Computed properties of Ca3GeSe4 (P4/mmm)

Ca3GeSe4 was derived from Ca3SnSe4 (P4/mmm; itself a constructed crystal) by replacing Sn by Ge.

VASP relaxed the cell in r2SCAN, with PBE PAW potentials (Ca_sv, Ge_d, Se), a 500 eV cutoff, Gaussian smearing of 0.02 eV. That geometry also served for the hybrid HSE06 (VASP). A copy was also relaxed with PBEsol (GPAW).

Computing times, on virtual CPUs of a shared Intel Xeon server
Method | k-points | One run
r2SCAN (VASP) | 6×6×2 | not given
PBEsol (GPAW) | 6×6×2 | 2.9 min on 2 CPUs
GLLB-SC (GPAW) | 6×6×2 | 1.7 min on 2 CPUs
TASK (VASP) | 6×6×2 | not given
HSE06 (VASP) | 4×4×1 | not given
sX-LDA (VASP) | 4×4×1 | not given
One run is the wall time to compute the 8-atom cell from scratch, at fixed geometry with those k-points, plus any analysis of its bands, orbitals and charges, which differs between methods.

A machine-learned potential finds that this structure, once disturbed, distorts and gains at least 13 meV per atom.

The crystal is tetragonal (P4/mmm). Its primitive cell in JSON:
{"lattice_angstrom": [[4.1492, 0.0, 0.0], [0.0, 4.1492, 0.0], [0.0, 0.0, 11.796]], "species": ["Ca", "Ca", "Ca", "Se", "Se", "Se", "Se", "Ge"], "fractional": [[0.0, 0.0, 0.0], [0.5, 0.5, 0.2531], [0.5, 0.5, 0.7469], [0.5, 0.5, 0.0], [0.5, 0.5, 0.5], [0.0, 0.0, 0.255], [0.0, 0.0, 0.745], [0.0, 0.0, 0.5]]}

At 0 K, PBEsol finds it unstable, with imaginary vibration at the zone centre (down to 103i cm⁻¹).

Property | Method and value
Band gap (eV) | r2SCAN gives 1.12, HSE06 gives 1.43, PBEsol gives 0.88
Formation energy (eV/atom) | r2SCAN gives −1.749, PBEsol gives −1.566
Volume per atom (Å³) | r2SCAN gives 25.38, PBEsol gives 24.53
Bulk modulus (GPa) | r2SCAN gives 54, PBEsol gives 55

In r2SCAN the gap is direct; the valence edge is mainly Se p and Ge s; the conduction edge is mainly Ge p.